Relaxed structures from a DFT study of the N vacancy at the threading edge (a-type) dislocation in AlN (P63mc)

They can include metastable forms and reference structures, such as a clean host or a free molecule. Learned potentials proposed many of the starting structures, and made any amorphous part.

The defect in the perfect supercell (Al336N335, charge +3), relaxed in r2SCAN:
671
Lattice="17.088 -18.8346 0 20.1949 18.8346 0 0 0 9.9566" pbc="T T T"
Al 18.644 -14.312 0.012
Al 4.693 -0.914 0.012
Al 35.7 -0.915 0.012
Al 16.722 -16.827 0.16
Al 1.555 -1.322 0.16
Al 3.477 2.008 0.16
N 17.096 -17.043 1.936
N 15.538 -14.351 1.884
N 21.749 -14.351 1.884
N 18.643 -14.341 1.901
N 10.875 -11.659 1.88
N 13.981 -11.657 1.883
N 17.088 -11.655 1.888
N 20.199 -11.655 1.887
N 23.306 -11.656 1.883
N 9.322 -8.969 1.879
N 12.428 -8.967 1.879
N 15.535 -8.965 1.88
N 18.644 -8.965 1.881
N 21.752 -8.965 1.88
N 24.859 -8.966 1.878
N 7.77 -6.279 1.881
N 10.876 -6.277 1.879
N 13.983 -6.276 1.878
N 17.09 -6.275 1.877
N 20.197 -6.275 1.877
N 23.304 -6.275 1.876
N 26.411 -6.276 1.876
N 29.517 -6.278 1.877
N 6.217 -3.59 1.888
N 9.324 -3.587 1.882
N 12.431 -3.586 1.878
N 15.537 -3.585 1.876
N 18.644 -3.585 1.875
N 21.75 -3.585 1.875
N 24.857 -3.585 1.875
N 27.963 -3.586 1.877
N 31.069 -3.588 1.881
N 1.555 -0.89 1.937
N 4.669 -0.9 1.901
N 7.772 -0.895 1.888
N 10.878 -0.895 1.88
N 13.985 -0.895 1.876
N 17.091 -0.895 1.874
N 20.197 -0.894 1.874
N 23.303 -0.895 1.874
N 26.409 -0.895 1.875
N 29.515 -0.895 1.879
N 32.621 -0.896 1.887
N 35.725 -0.9 1.901
N 3.103 1.792 1.936
N 6.213 1.795 1.884
N 9.325 1.796 1.882
N 12.432 1.796 1.877
N 15.538 1.796 1.875
N 18.644 1.796 1.874
N 21.75 1.796 1.874
N 24.856 1.796 1.875
N 27.961 1.796 1.877
N 31.068 1.796 1.882
N 34.18 1.795 1.884
N 7.769 4.485 1.885
N 10.877 4.486 1.879
N 13.984 4.486 1.876
N 17.09 4.485 1.874
N 20.197 4.486 1.874
N 23.303 4.486 1.875
N 26.41 4.486 1.876
N 29.517 4.486 1.879
N 32.625 4.485 1.886
N 9.323 7.176 1.879
N 12.43 7.176 1.877
N 15.536 7.175 1.875
N 18.643 7.175 1.875
N 21.75 7.176 1.876
N 24.857 7.175 1.877
N 27.964 7.175 1.878
N 10.876 9.867 1.877
N 13.983 9.865 1.877
N 17.089 9.864 1.877
N 20.197 9.865 1.879
N 23.303 9.866 1.879
N 26.411 9.864 1.879
N 15.535 12.555 1.879
N 18.643 12.554 1.882
N 21.75 12.557 1.885
N 24.857 12.554 1.883
N 17.088 15.244 1.887
N 20.198 15.25 1.884
N 23.303 15.25 1.884
Al 13.965 -15.236 2.484
Al 17.088 -15.181 2.516
Al 20.199 -15.181 2.516
Al 12.42 -12.547 2.474
Al 15.528 -12.529 2.481
Al 18.644 -12.517 2.486
Al 21.76 -12.528 2.481
Al 10.874 -9.862 2.469
Al 13.98 -9.851 2.471
Al 26.414 -9.859 2.468
Al 17.088 -9.844 2.474
Al 20.2 -9.843 2.473
Al 23.309 -9.85 2.471
Al 9.328 -7.178 2.469
Al 12.432 -7.17 2.468
Al 15.538 -7.163 2.468
Al 18.645 -7.161 2.468
Al 21.752 -7.162 2.467
Al 24.858 -7.167 2.466
Al 27.961 -7.174 2.466
Al 4.68 -4.505 2.481
Al 7.785 -4.495 2.474
Al 10.886 -4.485 2.469
Al 13.988 -4.48 2.467
Al 17.093 -4.476 2.466
Al 20.198 -4.476 2.465
Al 23.302 -4.478 2.465
Al 26.405 -4.482 2.466
Al 29.507 -4.488 2.468
Al 3.164 -1.827 2.516
Al 6.249 -1.811 2.486
Al 9.342 -1.798 2.474
Al 12.441 -1.793 2.468
Al 15.542 -1.79 2.465
Al 18.645 -1.789 2.464
Al 21.749 -1.789 2.464
Al 24.852 -1.791 2.464
Al 27.953 -1.795 2.467
Al 31.051 -1.8 2.473
Al 34.144 -1.813 2.485
Al 1.555 0.898 2.539
Al 4.72 0.867 2.516
Al 7.798 0.893 2.481
Al 10.892 0.897 2.47
Al 13.992 0.899 2.466
Al 17.094 0.899 2.464
Al 20.197 0.899 2.463
Al 23.3 0.898 2.464
Al 26.402 0.897 2.466
Al 29.501 0.896 2.47
Al 32.595 0.892 2.48
Al 35.674 0.867 2.516
Al 6.234 3.6 2.485
Al 9.337 3.593 2.473
Al 12.438 3.59 2.467
Al 15.541 3.588 2.465
Al 18.644 3.587 2.464
Al 21.748 3.587 2.464
Al 24.852 3.587 2.465
Al 27.955 3.588 2.467
Al 31.056 3.591 2.474
Al 7.779 6.29 2.474
Al 10.883 6.282 2.468
Al 13.986 6.278 2.466
Al 17.09 6.275 2.465
Al 20.196 6.274 2.465
Al 23.302 6.274 2.466
Al 26.407 6.276 2.467
Al 29.511 6.28 2.469
Al 12.429 8.969 2.466
Al 15.533 8.964 2.466
Al 18.64 8.961 2.467
Al 21.749 8.96 2.468
Al 24.857 8.962 2.468
Al 27.965 8.966 2.468
Al 17.08 11.647 2.47
Al 20.193 11.645 2.473
Al 23.306 11.646 2.474
Al 26.418 11.649 2.471
Al 13.976 11.654 2.467
Al 15.52 14.338 2.473
Al 18.624 14.328 2.48
Al 21.75 14.329 2.484
Al 20.141 17.007 2.516
N 13.985 -15.247 4.382
N 17.086 -15.223 4.391
N 20.201 -15.223 4.391
N 12.43 -12.555 4.373
N 15.535 -12.549 4.378
N 18.644 -12.55 4.383
N 21.752 -12.549 4.377
N 10.878 -9.865 4.369
N 13.983 -9.861 4.37
N 17.09 -9.86 4.372
N 20.197 -9.86 4.372
N 23.304 -9.861 4.369
N 26.409 -9.864 4.367
N 9.325 -7.175 4.368
N 12.431 -7.173 4.367
N 15.537 -7.171 4.367
N 18.644 -7.17 4.367
N 21.75 -7.171 4.366
N 24.856 -7.172 4.365
N 27.962 -7.175 4.365
N 4.667 -4.488 4.378
N 7.773 -4.486 4.372
N 10.879 -4.484 4.368
N 13.985 -4.482 4.366
N 17.091 -4.481 4.365
N 20.197 -4.481 4.364
N 23.303 -4.482 4.364
N 26.408 -4.483 4.365
N 29.514 -4.485 4.367
N 3.127 -1.809 4.391
N 6.221 -1.795 4.383
N 9.327 -1.794 4.372
N 12.432 -1.793 4.367
N 15.538 -1.792 4.364
N 18.644 -1.791 4.363
N 21.75 -1.791 4.363
N 24.855 -1.792 4.364
N 27.961 -1.793 4.366
N 31.066 -1.795 4.371
N 34.173 -1.796 4.382
N 4.684 0.89 4.391
N 7.775 0.896 4.378
N 10.88 0.897 4.369
N 13.985 0.898 4.365
N 17.091 0.899 4.363
N 20.197 0.899 4.362
N 23.303 0.899 4.363
N 26.408 0.898 4.365
N 29.513 0.897 4.369
N 32.618 0.896 4.377
N 35.709 0.89 4.391
N 6.214 3.588 4.383
N 9.323 3.588 4.372
N 12.43 3.588 4.367
N 15.537 3.589 4.364
N 18.643 3.589 4.363
N 21.75 3.589 4.363
N 24.857 3.589 4.364
N 27.963 3.588 4.367
N 31.071 3.588 4.372
N 7.768 6.28 4.372
N 10.875 6.279 4.368
N 13.982 6.279 4.365
N 17.089 6.279 4.364
N 20.197 6.279 4.364
N 23.304 6.279 4.365
N 26.411 6.279 4.366
N 29.518 6.279 4.368
N 12.428 8.969 4.366
N 15.534 8.968 4.365
N 18.642 8.969 4.366
N 21.75 8.97 4.367
N 24.858 8.969 4.367
N 27.966 8.969 4.367
N 13.98 11.659 4.367
N 17.086 11.657 4.369
N 20.196 11.66 4.372
N 23.304 11.66 4.372
N 26.414 11.658 4.37
N 15.532 14.348 4.371
N 18.638 14.346 4.377
N 21.75 14.352 4.382
N 20.179 17.026 4.391
N 1.555 0.898 4.516
Al 17.003 -16.989 4.937
Al 1.555 -0.997 4.937
Al 3.196 1.845 4.938
Al 15.509 -14.319 4.98
Al 18.644 -14.316 4.988
Al 21.778 -14.318 4.98
Al 10.868 -11.654 4.959
Al 13.971 -11.642 4.963
Al 17.086 -11.636 4.967
Al 20.202 -11.636 4.967
Al 23.317 -11.641 4.962
Al 9.322 -8.97 4.958
Al 12.426 -8.961 4.958
Al 15.534 -8.955 4.96
Al 18.644 -8.952 4.96
Al 21.755 -8.954 4.959
Al 24.862 -8.959 4.957
Al 7.776 -6.286 4.96
Al 10.88 -6.277 4.958
Al 13.985 -6.271 4.957
Al 17.091 -6.268 4.956
Al 20.198 -6.267 4.956
Al 23.305 -6.27 4.955
Al 26.409 -6.274 4.955
Al 29.512 -6.281 4.956
Al 6.231 -3.601 4.968
Al 9.335 -3.591 4.961
Al 12.437 -3.585 4.957
Al 15.541 -3.582 4.955
Al 18.645 -3.581 4.954
Al 21.75 -3.581 4.953
Al 24.854 -3.584 4.954
Al 27.956 -3.588 4.956
Al 31.058 -3.594 4.96
Al 4.691 -0.912 4.988
Al 7.791 -0.902 4.967
Al 10.89 -0.897 4.959
Al 13.991 -0.894 4.955
Al 17.094 -0.893 4.953
Al 20.197 -0.893 4.952
Al 23.3 -0.894 4.953
Al 26.403 -0.896 4.955
Al 29.503 -0.898 4.958
Al 32.602 -0.903 4.967
Al 35.702 -0.913 4.987
Al 6.257 1.804 4.98
Al 9.345 1.799 4.962
Al 12.442 1.797 4.956
Al 15.542 1.796 4.954
Al 18.645 1.795 4.952
Al 21.748 1.795 4.952
Al 24.851 1.795 4.954
Al 27.952 1.795 4.956
Al 31.048 1.797 4.962
Al 34.137 1.803 4.98
Al 7.788 4.496 4.965
Al 10.888 4.49 4.958
Al 13.989 4.486 4.955
Al 17.092 4.484 4.953
Al 20.196 4.483 4.953
Al 23.301 4.483 4.954
Al 26.404 4.484 4.955
Al 29.506 4.488 4.959
Al 32.606 4.495 4.965
Al 9.331 7.183 4.959
Al 12.434 7.177 4.956
Al 15.537 7.172 4.954
Al 18.643 7.17 4.954
Al 21.749 7.169 4.955
Al 24.855 7.17 4.956
Al 27.96 7.174 4.957
Al 10.877 9.868 4.956
Al 13.981 9.862 4.956
Al 17.086 9.856 4.956
Al 20.195 9.854 4.958
Al 23.304 9.854 4.958
Al 26.412 9.857 4.958
Al 15.528 12.547 4.959
Al 18.635 12.536 4.962
Al 21.749 12.535 4.965
Al 24.864 12.537 4.962
Al 17.073 15.232 4.967
Al 20.183 15.208 4.98
Al 23.316 15.208 4.98
Al 1.555 0.898 6.808
N 17.068 -17.027 6.862
N 18.643 -14.352 6.886
N 15.536 -14.346 6.879
N 21.751 -14.346 6.879
N 10.875 -11.658 6.859
N 13.98 -11.655 6.861
N 17.091 -11.656 6.866
N 20.196 -11.656 6.866
N 23.307 -11.655 6.861
N 9.322 -8.969 6.857
N 12.428 -8.966 6.857
N 15.536 -8.966 6.859
N 18.644 -8.965 6.859
N 21.751 -8.965 6.858
N 24.859 -8.965 6.856
N 7.77 -6.279 6.859
N 10.876 -6.277 6.857
N 13.983 -6.276 6.856
N 17.09 -6.275 6.855
N 20.197 -6.275 6.855
N 23.304 -6.275 6.854
N 26.411 -6.276 6.854
N 29.517 -6.278 6.855
N 6.218 -3.587 6.866
N 9.324 -3.587 6.86
N 12.431 -3.586 6.856
N 15.537 -3.585 6.854
N 18.644 -3.585 6.853
N 21.75 -3.585 6.853
N 24.857 -3.585 6.853
N 27.963 -3.586 6.855
N 31.068 -3.588 6.859
N 1.556 -0.921 6.862
N 4.66 -0.894 6.886
N 7.77 -0.897 6.866
N 10.878 -0.895 6.858
N 13.984 -0.895 6.854
N 17.091 -0.895 6.852
N 20.197 -0.894 6.852
N 23.303 -0.895 6.852
N 26.409 -0.895 6.854
N 29.515 -0.896 6.858
N 32.622 -0.898 6.865
N 35.734 -0.895 6.886
N 3.131 1.808 6.863
N 6.218 1.794 6.879
N 9.327 1.796 6.861
N 12.432 1.796 6.855
N 15.538 1.796 6.853
N 18.644 1.796 6.852
N 21.75 1.796 6.852
N 24.855 1.796 6.853
N 27.961 1.796 6.855
N 31.066 1.796 6.86
N 34.175 1.794 6.879
N 7.77 4.486 6.865
N 10.877 4.486 6.858
N 13.984 4.486 6.854
N 17.09 4.485 6.853
N 20.197 4.486 6.852
N 23.303 4.486 6.853
N 26.409 4.486 6.854
N 29.516 4.486 6.858
N 32.623 4.486 6.865
N 9.324 7.177 6.858
N 12.43 7.176 6.855
N 15.536 7.175 6.854
N 18.643 7.175 6.854
N 21.75 7.175 6.854
N 24.857 7.175 6.855
N 27.964 7.175 6.856
N 10.876 9.867 6.855
N 13.982 9.865 6.855
N 17.089 9.864 6.855
N 20.197 9.865 6.857
N 23.304 9.865 6.858
N 26.411 9.864 6.857
N 15.535 12.555 6.858
N 18.642 12.552 6.86
N 21.75 12.556 6.865
N 24.858 12.553 6.861
N 17.087 15.247 6.865
N 20.195 15.245 6.879
N 23.306 15.246 6.879
Al 15.529 -12.529 7.449
Al 21.759 -12.528 7.449
Al 10.874 -9.861 7.447
Al 13.979 -9.851 7.448
Al 26.414 -9.859 7.446
Al 20.199 -9.845 7.45
Al 23.309 -9.849 7.447
Al 9.328 -7.177 7.447
Al 12.432 -7.169 7.446
Al 15.538 -7.163 7.446
Al 18.645 -7.161 7.446
Al 21.752 -7.162 7.445
Al 24.858 -7.167 7.444
Al 27.961 -7.174 7.444
Al 4.681 -4.504 7.449
Al 10.886 -4.485 7.447
Al 13.989 -4.48 7.445
Al 17.093 -4.476 7.444
Al 20.198 -4.476 7.443
Al 23.302 -4.478 7.443
Al 26.405 -4.482 7.444
Al 29.507 -4.488 7.446
Al 12.44 -1.793 7.446
Al 15.542 -1.79 7.443
Al 18.645 -1.789 7.442
Al 21.749 -1.789 7.442
Al 24.852 -1.791 7.443
Al 27.953 -1.795 7.445
Al 31.052 -1.801 7.449
Al 7.797 0.893 7.449
Al 10.893 0.897 7.447
Al 13.992 0.899 7.444
Al 17.094 0.899 7.442
Al 20.197 0.899 7.441
Al 23.3 0.898 7.442
Al 26.401 0.897 7.444
Al 29.5 0.895 7.447
Al 32.596 0.891 7.449
Al 9.337 3.592 7.449
Al 12.438 3.59 7.445
Al 15.541 3.588 7.443
Al 18.644 3.587 7.442
Al 21.748 3.587 7.442
Al 24.852 3.587 7.443
Al 27.955 3.588 7.445
Al 31.057 3.591 7.449
Al 7.779 6.29 7.449
Al 10.883 6.282 7.446
Al 13.986 6.278 7.444
Al 17.09 6.275 7.443
Al 20.196 6.274 7.443
Al 23.302 6.274 7.444
Al 26.407 6.276 7.445
Al 29.511 6.28 7.447
Al 12.429 8.969 7.445
Al 15.533 8.963 7.444
Al 18.64 8.961 7.445
Al 21.749 8.96 7.446
Al 24.858 8.962 7.446
Al 27.965 8.965 7.446
Al 17.08 11.647 7.447
Al 20.192 11.645 7.449
Al 23.307 11.646 7.45
Al 26.419 11.649 7.448
Al 13.976 11.654 7.446
Al 15.52 14.34 7.449
Al 18.624 14.33 7.449
Al 13.966 -15.236 7.455
Al 17.084 -15.222 7.453
Al 20.204 -15.222 7.454
Al 12.421 -12.546 7.45
Al 18.644 -12.528 7.46
Al 17.09 -9.845 7.45
Al 7.784 -4.493 7.451
Al 3.126 -1.811 7.453
Al 6.239 -1.806 7.46
Al 9.34 -1.799 7.45
Al 34.154 -1.807 7.459
Al 4.686 0.892 7.454
Al 35.707 0.892 7.453
Al 6.233 3.599 7.455
Al 21.75 14.33 7.455
Al 20.179 17.024 7.453
N 15.536 -12.531 9.35
N 21.751 -12.531 9.349
N 10.878 -9.865 9.347
N 13.983 -9.856 9.348
N 17.092 -9.857 9.35
N 20.195 -9.857 9.35
N 23.305 -9.856 9.347
N 26.409 -9.864 9.345
N 9.327 -7.175 9.347
N 12.431 -7.172 9.345
N 15.538 -7.17 9.345
N 18.644 -7.168 9.345
N 21.75 -7.17 9.345
N 24.856 -7.171 9.344
N 27.961 -7.175 9.344
N 4.683 -4.497 9.35
N 10.881 -4.484 9.346
N 13.986 -4.482 9.344
N 17.091 -4.48 9.343
N 20.197 -4.48 9.342
N 23.302 -4.481 9.342
N 26.408 -4.483 9.343
N 29.512 -4.486 9.345
N 9.329 -1.797 9.35
N 12.433 -1.793 9.345
N 15.538 -1.792 9.342
N 18.644 -1.791 9.341
N 21.75 -1.791 9.341
N 24.855 -1.792 9.342
N 27.96 -1.794 9.344
N 31.064 -1.798 9.349
N 7.791 0.887 9.349
N 10.884 0.896 9.347
N 13.986 0.898 9.343
N 17.091 0.899 9.341
N 20.197 0.899 9.341
N 23.302 0.899 9.341
N 26.407 0.898 9.343
N 29.509 0.895 9.346
N 32.602 0.887 9.349
N 12.43 3.588 9.345
N 15.537 3.589 9.342
N 18.643 3.589 9.341
N 21.75 3.589 9.341
N 24.856 3.589 9.342
N 27.963 3.588 9.345
N 10.874 6.279 9.346
N 13.981 6.278 9.343
N 17.089 6.279 9.342
N 20.197 6.28 9.342
N 23.304 6.279 9.343
N 26.411 6.279 9.344
N 29.519 6.278 9.347
N 12.427 8.969 9.344
N 15.533 8.967 9.344
N 18.642 8.969 9.345
N 21.75 8.97 9.345
N 24.858 8.969 9.346
N 27.967 8.967 9.346
N 13.978 11.658 9.345
N 17.083 11.654 9.346
N 26.417 11.655 9.348
N 15.528 14.348 9.349
N 18.622 14.337 9.349
N 13.988 -15.249 9.362
N 17.09 -15.23 9.365
N 20.197 -15.23 9.365
N 12.432 -12.555 9.351
N 18.644 -12.553 9.36
N 7.777 -4.486 9.35
N 3.122 -1.801 9.365
N 6.218 -1.794 9.361
N 34.175 -1.794 9.36
N 4.676 0.891 9.365
N 35.718 0.891 9.365
N 6.21 3.586 9.362
N 9.322 3.587 9.35
N 31.071 3.586 9.35
N 7.766 6.28 9.35
N 20.195 11.661 9.35
N 23.306 11.661 9.35
N 21.75 14.356 9.362
N 20.184 17.033 9.365
Al 15.488 -14.278 9.947
Al 21.799 -14.277 9.947
Al 10.868 -11.653 9.937
Al 13.967 -11.633 9.941
Al 17.089 -11.63 9.946
Al 20.199 -11.629 9.945
Al 23.321 -11.632 9.941
Al 9.323 -8.97 9.936
Al 12.426 -8.959 9.937
Al 15.535 -8.953 9.938
Al 21.754 -8.952 9.937
Al 24.863 -8.956 9.935
Al 18.644 -8.948 9.939
Al 7.778 -6.287 9.938
Al 10.881 -6.277 9.936
Al 13.985 -6.271 9.935
Al 17.091 -6.267 9.934
Al 20.198 -6.266 9.934
Al 23.305 -6.269 9.933
Al 26.409 -6.274 9.933
Al 29.511 -6.281 9.934
Al 6.239 -3.602 9.946
Al 9.338 -3.593 9.939
Al 12.438 -3.586 9.935
Al 15.541 -3.582 9.933
Al 18.645 -3.58 9.932
Al 21.75 -3.581 9.932
Al 24.853 -3.584 9.932
Al 27.955 -3.588 9.934
Al 31.055 -3.595 9.938
Al 7.795 -0.908 9.946
Al 10.892 -0.898 9.937
Al 13.992 -0.894 9.933
Al 17.094 -0.893 9.931
Al 20.197 -0.893 9.931
Al 23.3 -0.894 9.931
Al 26.402 -0.896 9.933
Al 29.501 -0.899 9.936
Al 32.598 -0.909 9.945
Al 6.302 1.802 9.947
Al 9.355 1.797 9.941
Al 12.444 1.796 9.935
Al 15.543 1.796 9.932
Al 18.645 1.795 9.931
Al 21.748 1.795 9.931
Al 24.85 1.795 9.932
Al 27.949 1.795 9.935
Al 31.039 1.796 9.94
Al 34.091 1.801 9.947
Al 7.793 4.499 9.944
Al 10.888 4.49 9.936
Al 13.989 4.485 9.933
Al 17.092 4.484 9.931
Al 20.196 4.483 9.931
Al 23.3 4.483 9.932
Al 26.404 4.484 9.933
Al 29.505 4.488 9.937
Al 32.601 4.498 9.945
Al 9.332 7.184 9.937
Al 12.433 7.176 9.934
Al 15.537 7.171 9.933
Al 18.642 7.169 9.933
Al 21.749 7.169 9.933
Al 24.855 7.17 9.934
Al 27.96 7.173 9.935
Al 10.877 9.868 9.934
Al 13.98 9.862 9.934
Al 17.084 9.854 9.935
Al 20.194 9.853 9.936
Al 23.304 9.853 9.937
Al 26.414 9.855 9.936
Al 15.526 12.546 9.937
Al 18.629 12.528 9.94
Al 21.749 12.529 9.944
Al 24.87 12.529 9.941
Al 17.065 15.231 9.945
Al 20.159 15.169 9.947
Al 23.341 15.17 9.947
